Relaxed structures: I4/mcm Fe2B(101) on P63/mmc Co(10-10)

3 cells of Fe2B(101) on 5 of Co(10-10), with [10-1] along [2-423]; the film is strained by +2.0% and −3.9% in the plane and +1.1% along its normal. The learned potential PET-MAD placed the film on the substrate, for up to three pairs of terminations. DFT then relaxed up to 6 Å on each side of the interface, with the rest of the substrate held and the rest of the film rigid, and the same atoms of each slab alone.

The interface (21 B, 60 Co and 42 Fe atoms), relaxed in r2SCAN+rVV10:
123
Lattice="-4.9325 4.0027 0 -2.4663 -8.0053 0 0 0 38.4" pbc="T T F"
Co -3.699 -5.003 7.605
Co -6.166 -1.001 7.605
Co -3.699 -1.001 7.605
Co -1.233 -1.001 7.605
Co -3.699 3.002 7.605
Co -2.466 -7.005 8.317
Co -4.933 -3.002 8.317
Co -2.466 -3.002 8.317
Co -4.933 1.001 8.317
Co -2.466 1.001 8.317
Co -4.933 -5.003 9.741
Co -2.466 -5.003 9.741
Co -4.933 -1.001 9.741
Co -2.466 -1.001 9.741
Co -4.933 3.002 9.741
Co -6.166 -3.002 10.453
Co -3.699 -3.002 10.453
Co -1.233 -3.002 10.453
Co -3.699 1.001 10.453
Co -1.233 1.001 10.453
Co -3.699 -5.003 11.876
Co -6.166 -1.001 11.876
Co -3.699 -1.001 11.876
Co -1.233 -1.001 11.876
Co -3.699 3.002 11.876
Co -2.466 -7.005 12.588
Co -4.933 -3.002 12.588
Co -2.466 -3.002 12.588
Co -4.933 1.001 12.588
Co -2.466 1.001 12.588
Co -4.89 -4.982 13.996
Co -2.438 -4.971 14.018
Co -4.889 -0.965 14.005
Co -2.441 -0.982 14.013
Co -4.901 3.034 14.01
Co -3.684 -7.009 14.727
Co -6.129 -3 14.725
Co -3.7 -3.016 14.747
Co -1.215 -2.987 14.715
Co -3.666 0.987 14.714
Co -6.048 -4.967 16.097
Co -6.077 -0.958 16.103
Co -3.663 -4.977 16.191
Co -3.623 -0.987 16.186
Co -1.2 -0.946 16.171
Co -2.396 -6.953 16.786
Co -2.444 -2.976 16.818
Co -4.844 0.985 16.801
Co -2.443 1.009 16.898
Co -4.877 -3.04 16.999
Co -4.738 3.097 18.08
Co -2.31 -4.933 18.186
Co -4.871 -0.967 18.284
Co -4.869 -4.989 18.533
Co -2.374 -0.985 18.454
Co -1.052 -2.842 18.776
Co -3.582 -7.045 18.876
Co -6.132 -2.876 19.12
Co -3.437 -3.13 19.157
Co -3.641 0.922 19.194
Fe -4.721 2.801 20.347
Fe -3.001 -5.324 20.401
B -1.876 -1.928 20.525
Fe -3.888 -1.26 20.462
B -2.598 2.095 20.543
Fe -5.86 0.195 20.835
Fe -5.014 -3.826 20.95
B -5.935 -1.872 20.858
Fe -1.796 0.162 20.934
Fe -7.089 -3.209 22.005
Fe -2.94 -3.185 21.971
Fe -3.801 0.84 21.969
B -1.999 -5.066 22.306
B -3.688 2.952 22.331
B -2.873 -1.043 22.358
Fe -4.101 -5.629 22.523
Fe -0.823 -1.614 22.521
Fe -4.9 -1.619 22.615
Fe -5.868 0.282 23.635
Fe -1.752 0.273 23.649
Fe -5.044 -3.75 23.654
B -3.004 -4.28 23.883
B -3.828 -0.255 23.903
B -4.657 3.725 23.896
Fe -2.072 -6.149 24.193
Fe -2.904 -2.149 24.193
Fe -3.719 1.863 24.189
Fe -4.116 -5.578 25.274
Fe -4.943 -1.572 25.285
Fe -0.834 -1.576 25.273
B -4.005 -3.454 25.542
B -4.827 0.549 25.542
B -0.717 0.549 25.542
Fe -6.091 -3.982 25.815
Fe -1.981 -3.982 25.815
Fe -2.803 0.02 25.815
Fe -2.105 -6.11 26.912
Fe -2.927 -2.107 26.912
Fe -3.749 1.895 26.912
B -5.013 -2.636 27.184
B -0.903 -2.636 27.184
B -1.725 1.367 27.184
Fe -4.088 -4.501 27.456
Fe -4.91 -0.499 27.456
Fe -0.799 -0.499 27.456
Fe -6.126 -3.955 28.553
Fe -2.015 -3.955 28.553
Fe -2.837 0.048 28.553
B -6.022 -1.817 28.826
B -1.912 -1.817 28.826
B -2.734 2.185 28.826
Fe -3.175 -6.349 29.098
Fe -3.998 -2.346 29.098
Fe -4.82 1.657 29.098
Fe -4.122 -4.473 30.195
Fe -4.944 -0.471 30.195
Fe -0.834 -0.471 30.195
B -2.098 -5.002 30.468
B -2.92 -0.999 30.468
B -3.742 3.004 30.468
Fe -6.105 -2.865 30.74
Fe -1.994 -2.865 30.74
Fe -2.816 1.138 30.74

The strained slab of I4/mcm Fe2B(101) alone (21 B and 42 Fe atoms), relaxed in r2SCAN+rVV10:
63
Lattice="-4.9325 4.0027 0 -2.4663 -8.0053 0 0 0 24" pbc="T T F"
Fe -3.013 -5.328 6.884
Fe -3.835 -1.326 6.884
Fe -4.657 2.677 6.884
B -5.088 -5.816 7.248
B -5.91 -1.813 7.248
B -1.8 -1.813 7.248
Fe -4.982 -3.74 7.312
Fe -5.804 0.263 7.312
Fe -1.693 0.263 7.312
Fe -7.009 -3.193 8.418
Fe -2.899 -3.193 8.418
Fe -3.721 0.809 8.418
B -6.012 -5.041 8.746
B -1.901 -5.041 8.746
B -2.724 -1.039 8.746
Fe -3.981 -5.571 9.033
Fe -4.803 -1.569 9.033
Fe -0.693 -1.569 9.033
Fe -4.977 -3.687 10.096
Fe -5.799 0.316 10.096
Fe -1.688 0.316 10.096
B -7.054 -4.221 10.373
B -2.943 -4.221 10.373
B -3.765 -0.219 10.373
Fe -2.002 -6.103 10.642
Fe -2.824 -2.1 10.642
Fe -3.646 1.902 10.642
Fe -4.054 -5.535 11.737
Fe -4.876 -1.532 11.737
Fe -0.765 -1.532 11.737
B -3.116 -7.413 12
B -3.938 -3.41 12
B -4.76 0.592 12
Fe -6.024 -3.939 12.272
Fe -1.914 -3.939 12.272
Fe -2.736 0.064 12.272
Fe -2.038 -6.066 13.369
Fe -2.86 -2.064 13.369
Fe -3.682 1.939 13.369
B -4.125 -6.595 13.642
B -4.947 -2.592 13.642
B -0.836 -2.592 13.642
Fe -4.021 -4.458 13.914
Fe -4.843 -0.455 13.914
Fe -0.732 -0.455 13.914
Fe -6.059 -3.911 15.011
Fe -1.948 -3.911 15.011
Fe -2.77 0.092 15.011
B -5.133 -5.776 15.283
B -5.955 -1.774 15.283
B -1.845 -1.774 15.283
Fe -3.109 -6.305 15.556
Fe -3.931 -2.302 15.556
Fe -4.753 1.7 15.556
Fe -4.055 -4.43 16.653
Fe -4.877 -0.427 16.653
Fe -0.767 -0.427 16.653
B -6.141 -4.958 16.925
B -2.031 -4.958 16.925
B -2.853 -0.955 16.925
Fe -6.038 -2.821 17.197
Fe -1.927 -2.821 17.197
Fe -2.749 1.182 17.197
